Relaxed structures: Pnma Sb2Se3(100) on P-4m2 Ga2AsP(100) [zincblende (110)]

1 cell of Sb2Se3(100) on 2 of Ga2AsP(100), with [010] along [010]; the film is strained by −2.0% and −4.4% in the plane and +4.0% along its normal. The learned potential PET-MAD placed the film on the substrate, for up to three pairs of terminations. DFT then relaxed up to 6 Å on each side of the interface, with the rest of the substrate held and the rest of the film rigid, and the same atoms of each slab alone.

The strained slab of Pnma Sb2Se3(100) alone (16 Sb and 24 Se atoms), relaxed in r2SCAN+rVV10:
40
Lattice="3.9122 0 0 0 11.1223 0 0 0 38.4" pbc="T T F"
Se 0.024 0.166 7.068
Sb 1.979 1.81 8.036
Se 1.98 8.22 7.95
Sb 0.024 9.511 9.204
Se 0.023 3.814 9.303
Sb 1.979 5.943 10.254
Se 1.98 0.767 10.397
Se 0.023 7.432 11.381
Sb 0.023 2.665 11.627
Se 1.98 4.492 12.478
Se 0.022 10.06 13.461
Sb 1.98 8.288 14.275
Se 1.973 1.801 14.469
Se 0.026 6.381 15.481
Sb 0.019 0.439 15.709
Sb 1.984 4.176 16.432
Se 1.977 9.372 16.658
Se 0.03 2.841 17.688
Sb 0.024 7.451 17.877
Se 1.979 5.684 18.683
Se 0.027 0.135 19.692
Sb 1.983 1.901 20.515
Se 1.982 8.389 20.698
Se 0.023 3.811 21.72
Sb 0.024 9.749 21.934
Sb 1.976 6.012 22.676
Se 1.98 0.819 22.903
Se 0.017 7.361 23.917
Sb 0.02 2.737 24.108
Se 1.976 4.508 24.924
Se 0.022 10.06 25.929
Sb 1.976 8.244 26.789
Se 1.976 1.887 27.017
Se 0.029 6.351 28.008
Sb 0.019 0.398 28.159
Se 1.98 9.411 29.109
Sb 1.981 3.973 29.193
Se 0.024 2.68 30.447
Sb 0.022 7.398 30.378
Se 1.979 5.748 31.343

The interface (12 As, 24 Ga, 12 P, 16 Sb and 24 Se atoms), relaxed in r2SCAN+rVV10:
88
Lattice="3.9122 0 0 0 11.1223 0 0 0 61.44" pbc="T T F"
P 1.956 2.947 6.558
P 1.956 8.508 6.558
Ga 3.911 1.808 7.099
Ga 3.911 7.369 7.099
Ga 1.962 4.116 8.626
Ga 1.962 9.678 8.626
As 0.005 5.553 8.669
As 0.005 11.114 8.669
Ga 0.002 1.444 10.64
P 1.958 2.796 10.627
Ga 0.002 7.005 10.64
P 1.958 8.357 10.627
As 0 0 12.587
Ga 1.956 4.122 12.587
As 0 5.561 12.587
Ga 1.956 9.683 12.587
Ga 0 1.439 14.543
P 1.956 2.781 14.543
Ga 0 7 14.543
P 1.956 8.342 14.543
As 0 0 16.5
Ga 1.956 4.122 16.5
As 0 5.561 16.5
Ga 1.956 9.683 16.5
Ga 0 1.439 18.456
P 1.956 2.781 18.456
Ga 0 7 18.456
P 1.956 8.342 18.456
As 0 0 20.412
Ga 1.956 4.122 20.412
As 0 5.561 20.412
Ga 1.956 9.683 20.412
Ga 0 1.439 22.368
P 1.956 2.781 22.368
Ga 0 7 22.368
P 1.956 8.342 22.368
As 0.001 0.018 24.343
Ga 1.956 4.13 24.317
Ga 1.958 9.698 24.288
As 0.001 5.577 24.362
P 1.959 8.325 26.242
Ga 0 1.438 26.343
P 1.957 2.779 26.264
Ga 0.003 6.988 26.373
Ga 1.955 10.097 27.736
Ga 1.966 4.303 28.057
As 3.911 0.158 28.454
As 0.009 5.693 28.459
Se 1.99 2.822 30.271
Sb 0.036 4.412 31.272
Se 0.053 10.847 31.772
Se 2 6.376 32.761
Sb 2.009 0.669 33.284
Se 0.046 3.3 33.751
Sb 0.048 8.256 33.768
Sb 1.999 4.978 35.004
Se 2.003 9.773 35.068
Se 0.046 6.845 35.951
Se 2.036 1.449 36.994
Sb 0.082 10.799 37.807
Se 0.075 4.312 38.001
Se 2.04 8.893 39.013
Sb 2.032 2.95 39.242
Sb 0.086 6.687 39.964
Se 0.078 0.761 40.191
Se 2.044 5.352 41.221
Sb 2.038 9.962 41.41
Se 0.08 8.195 42.216
Se 2.041 2.646 43.224
Sb 0.085 4.412 44.047
Se 0.084 10.901 44.23
Se 2.037 6.323 45.253
Sb 2.038 1.139 45.467
Sb 0.077 8.523 46.208
Se 0.081 3.33 46.435
Se 2.031 9.872 47.45
Sb 2.034 5.248 47.641
Se 0.078 7.019 48.456
Se 2.036 1.449 49.462
Sb 0.077 10.756 50.321
Se 0.077 4.399 50.55
Se 2.043 8.862 51.541
Sb 2.033 2.909 51.692
Se 0.081 0.799 52.642
Sb 0.082 6.485 52.726
Sb 2.035 9.909 53.911
Se 2.038 5.191 53.979
Se 0.08 8.26 54.876
